Relaxed surfaces of VK3O4 (P213)

Miller indices refer to the conventional cell with roughly a = 8.2 Å. A slab's termination, or an adsorbate's site, needn't be the most stable one. Unless it was free, the lattice is the bulk crystal's, which may come from another functional.

A (110) slab (24 K, 32 O and 8 V atoms), relaxed in r2SCAN+rVV10 with the first 26 atoms held:
64
Lattice="8.1944 0 0 0 11.5886 0 0 0 26.7877" pbc="T T F"
K 6.448 2.897 11.518
V 8.082 0 11.786
K 2.15 8.691 11.802
K 3.791 0.433 11.945
K 1.947 3.041 11.945
V 0.113 5.635 11.945
O 7.328 7.019 11.945
K 5.843 9.119 11.945
O 6.429 0.221 12.206
O 1.765 6.055 12.166
K 4.403 5.794 12.378
O 0.866 0 13.17
O 7.854 4.566 13.213
O 4.963 2.897 13.617
O 3.757 9.92 13.574
K 0.306 8.691 14.409
O 2.332 2.676 14.582
O 5.863 8.431 14.622
K 7.888 2.464 14.842
K 1.746 5.367 14.842
O 3.231 7.466 14.842
V 4.21 8.851 14.842
K 6.044 11.445 14.842
V 3.985 2.897 15.002
K 6.247 5.794 14.986
K 2.351 0 15.27
O 3 3.68 8.045
O 5.456 8.745 8.296
O 5.733 2.832 8.639
K 0.388 2.925 8.641
O 2.501 8.435 8.621
K 5.768 0.048 9.116
V 4.081 2.967 9.139
K 5.858 5.584 9.122
K 1.884 11.118 9.072
K 7.905 8.19 9.272
V 4.076 8.644 9.294
K 2.38 5.804 9.424
O 3.503 1.43 9.613
O 3.991 10.075 10.24
O 8.159 4.865 10.394
O 4.329 7.346 10.392
O 4.096 4.014 10.522
O 0.334 1.272 10.713
O 0.058 10.109 10.907
O 4.155 4.376 15.88
O 4.432 1.625 16.075
O 8.193 10.471 16.266
O 0.231 7.14 16.396
O 4.061 9.621 16.393
O 8.088 4.411 16.547
O 7.6 1.467 17.175
K 6.477 8.681 17.364
V 8.173 5.842 17.494
K 3.808 6.296 17.515
V 8.178 11.518 17.649
K 1.67 2.849 17.671
K 5.981 3.367 17.716
K 1.761 8.901 17.665
O 1.636 0.065 18.149
K 4.486 11.56 18.146
O 6.599 6.05 18.167
O 1.358 5.74 18.492
O 7.097 10.806 18.743

A (111) slab (36 K, 48 O and 12 V atoms), relaxed in r2SCAN+rVV10 with the first 36 atoms held:
96
Lattice="11.5886 0 0 5.7943 10.036 0 0 0 30.4603" pbc="T T F"
K 3.33 1.423 12.511
K 8.691 2.173 12.511
K 5.361 6.441 12.511
K 11.589 6.691 13.218
K 12.016 3.098 13.696
K 8.264 8.116 13.696
K 14.486 8.857 13.696
O 6.802 0.837 13.822
O 3.118 3.727 13.822
O 7.463 5.472 13.822
O 1.489 0.605 14.247
O 10.32 0.987 14.247
O 5.574 8.444 14.247
K 5.794 3.345 14.394
O 9.917 4.311 14.553
O 14.486 6.433 14.553
O 10.364 9.329 14.553
V 0 0 14.858
V 5.954 0.092 15.118
V 2.897 4.834 15.118
V 8.532 5.11 15.118
O 12.997 4.459 15.892
O 8.952 6.587 15.892
O 12.817 9.026 15.892
K 8.548 1.59 16.178
K 2.897 1.838 16.178
K 5.938 6.608 16.178
O 5.534 1.314 16.253
O 7.684 4.136 16.253
O 4.165 4.586 16.253
K 11.589 6.691 16.412
O 0 0 16.554
K 11.155 3.095 17.242
K 14.919 8.113 17.242
K 8.691 8.863 17.242
K 5.794 3.345 17.949
K 9.469 4.709 8.244
K 14.365 5.846 8.244
K 10.932 9.517 8.244
O 12.301 4.244 8.881
O 9.113 7.297 8.881
O 13.351 8.531 8.881
K 8.31 1.375 8.972
K 2.83 2.152 8.972
K 6.243 6.509 8.972
O 5.694 1.716 9.309
O 7.256 4.073 9.309
O 4.433 4.247 9.309
K 11.589 6.691 9.78
V 5.794 3.345 9.882
O 10.135 2.845 10.05
O 15.646 7.355 10.05
O 8.985 9.873 10.05
V 11.685 3.502 10.333
V 8.779 8.202 10.333
V 14.302 8.368 10.333
O 12.802 2.376 10.964
O 7.245 7.798 10.964
O 14.719 9.899 10.964
O 11.501 4.751 11.475
O 13.312 7.585 11.475
O 9.953 7.736 11.475
K 0 0 11.597
O 5.794 3.345 11.57
K 14.375 4.976 11.624
K 8.711 5.134 11.624
K 11.68 9.961 11.624
O 8.839 0.18 18.598
O 1.53 2.291 18.598
K 14.154 4.851 18.56
K 8.713 5.389 18.56
O 7.013 7.565 18.598
K 11.9 9.832 18.56
O 11.429 5.111 18.821
O 13.036 7.342 18.821
O 10.3 7.619 18.821
O 3.639 0.568 18.927
O 9.277 2.868 18.927
O 4.466 6.6 18.927
K 0 0 19.136
V 11.589 6.691 19.48
V 8.725 1.471 19.73
V 2.706 1.744 19.73
V 5.952 6.821 19.73
O 7.089 1.634 20.159
O 3.665 3.08 20.159
O 6.629 5.322 20.159
K 11.38 3.365 20.698
K 14.573 8.173 20.698
K 8.813 8.534 20.698
O 1.867 1.006 21.05
O 9.784 1.114 21.05
O 5.732 7.917 21.05
O 11.589 6.691 21.161
K 5.794 3.345 21.493
K 0 0 22.457

A (221) slab (48 K, 64 O and 16 V atoms), relaxed in r2SCAN+rVV10 with the first 55 atoms held:
128
Lattice="11.5886 0 0 5.7943 17.3829 0 0 0 28.6682" pbc="T T F"
O 6.802 4.333 12.136
K 16.95 17.094 12.081
V 8.532 8.798 12.221
V 2.897 8.532 12.296
O 5.794 13.928 12.261
O 10.32 4.593 12.504
K 8.691 2.359 12.564
O 1.489 4.225 12.608
O 8.952 10.43 12.564
K 5.794 0.144 12.694
K 2.469 1.646 12.765
K 5.938 10.527 12.833
K 11.589 10.671 13.035
O 12.997 8.382 13.143
O 11.368 2.112 13.206
K 8.691 12.987 13.243
O 4.569 3.046 13.26
V 11.589 3.81 13.362
K 14.919 12.266 13.447
O 4.165 8.603 13.455
V 5.954 3.969 13.587
O 7.684 8.169 13.578
O 7.463 16.519 13.606
O 8.691 0.259 14.049
K 2.897 5.938 14.131
K 12.016 14.201 14.131
O 14.707 14.839 14.081
K 8.548 5.699 14.198
O 5.534 5.454 14.346
O 7.023 3.119 14.631
O 9.917 15.6 14.626
K 5.794 14.628 14.736
K 11.155 7.437 14.813
O 6.802 12.059 14.868
O 11.589 4.271 14.993
V 14.486 16.258 15.028
V 8.532 16.523 14.952
O 10.32 12.319 15.236
O 3.157 0.772 15.295
K 8.691 10.085 15.295
O 13.077 11.951 15.34
K 5.794 7.87 15.425
K 14.058 9.372 15.497
K 11.732 0.87 15.564
K 5.794 1.014 15.767
O 11.368 9.837 15.938
O 12.997 16.108 15.874
K 2.897 3.33 15.974
O 4.569 10.772 15.992
V 11.589 11.536 16.093
K 9.125 2.608 16.179
O 15.754 16.328 16.187
O 13.257 6.862 16.337
V 5.954 11.695 16.318
O 7.684 15.895 16.309
O 7.811 0.63 8.085
K 14.437 15.51 8.216
K 9.39 14.43 8.482
O 8.958 17.076 8.457
K 6.288 16.277 8.73
O 2.721 2.543 9.184
O 12.328 14.089 9.189
K 11.575 16.8 9.197
V 8.618 1.109 9.498
O 10.087 0.234 9.643
V 2.915 0.917 9.655
O 8.865 2.806 9.677
O 7.207 14.024 9.834
K 5.04 9.321 9.887
K 14.386 12.11 9.898
O 15.992 14.305 9.856
K 11.581 2.561 10.189
K 6.017 2.695 10.194
K 8.252 11.358 10.179
O 5.567 11.81 10.44
O 1.515 0.449 10.526
V 5.746 13.524 10.613
K 8.741 5.359 10.695
O 10.108 13.094 10.653
O 7.579 0.611 10.787
O 4.233 0.84 10.752
V 11.666 13.788 10.766
O 7.377 8.809 10.911
K 3.416 4.384 11.038
O 3.202 7.135 11.312
O 14.567 9.968 11.368
K 12.025 6.546 11.516
O 11.475 15.307 11.51
K 8.728 15.626 11.556
O 12.748 12.871 11.727
K 14.301 15.556 11.652
O 9.847 7.783 11.864
K 5.818 6.93 12.208
O 9.014 7.657 16.23
O 8.806 5.02 16.948
K 6.119 4.715 17.046
K 8.523 13.138 16.989
O 4.275 6.564 17.132
O 5.519 13.171 17.093
O 7.022 10.812 17.295
K 11.157 15.179 17.302
K 11.6 4.953 17.423
K 14.527 12.332 17.45
O 0.971 2.447 17.471
V 8.769 6.631 17.578
O 4.551 2.559 17.749
V 2.717 6.963 17.703
O 11.622 12.092 17.695
O 7.292 2.125 17.872
K 2.873 0.515 18.088
K 5.737 15.67 18.089
O 7.225 6.865 18.238
O 14.315 8.598 18.213
K 11.553 8.848 18.285
K 14.143 17.172 18.287
K 5.486 8.764 18.467
O 5.541 0.087 18.594
O 10.709 0.721 18.588
V 5.802 1.803 18.677
O 10.031 6.787 18.753
O 2.138 5.891 18.925
V 11.771 2.024 18.961
O 10.937 3.417 19.546
K 8.372 3.833 19.554
K 3.239 3.593 19.821
O 1.431 1.55 19.996
O 5.832 2.522 20.186
K 11.635 5.686 20.454

A (100) slab (24 K, 32 O and 8 V atoms), relaxed in r2SCAN+rVV10 with the first 30 atoms held:
64
Lattice="8.1944 0 0 0 8.1944 0 0 0 31.746" pbc="T T F"
O 0.34 0.028 12.059
K 1.746 5.843 12.078
O 4.963 3.231 12.958
K 3.791 0.306 13.518
O 4.125 5.863 13.484
V 8.082 8.082 13.712
O 2.332 3.757 13.796
O 6.429 0.34 13.852
V 3.985 4.21 13.937
K 7.888 3.791 14.131
O 0.028 6.429 14.165
O 0.866 0.866 14.691
O 4.437 4.069 15.59
K 5.843 6.448 15.571
K 2.15 6.044 15.772
K 6.044 1.947 15.974
K 2.351 2.351 16.175
O 3.757 8.166 16.156
O 7.328 4.963 17.055
O 8.166 2.332 17.581
K 0.306 7.888 17.615
V 4.21 0.113 17.809
O 1.765 4.437 17.894
O 5.863 7.854 17.95
V 0.113 3.985 18.034
K 4.403 4.403 18.228
O 4.069 1.765 18.262
O 3.231 7.328 18.788
K 6.448 1.746 19.668
O 7.854 4.125 19.687
K 2.235 2.578 7.912
K 6.152 2.154 8.082
O 3.055 0.047 8.186
O 6.72 4.601 9.092
O 0.159 2.361 9.339
O 1.391 4.884 9.33
K 4.129 5.446 9.291
K 0.644 7.66 9.45
O 5.622 8.038 9.423
V 4.002 0.408 9.561
O 4.036 2.137 9.685
V 8.164 4.027 9.795
O 3.274 7.874 10.925
K 6.4 1.757 11.451
O 8.02 4.096 11.496
K 1.976 2.156 11.675
K 6.18 6.169 11.809
K 2.015 2.072 19.937
K 6.218 6.253 20.071
K 1.794 5.854 20.295
O 0.174 8.193 20.25
O 4.921 3.777 20.821
V 0.03 8.124 21.951
O 4.158 6.234 22.061
V 4.192 4.505 22.185
K 7.551 3.563 22.296
O 2.573 3.941 22.323
O 6.803 0.787 22.416
O 8.035 6.458 22.407
K 4.065 1.349 22.455
O 1.474 0.504 22.654
O 5.139 4.144 23.56
K 2.042 6.251 23.664
K 5.96 6.676 23.834
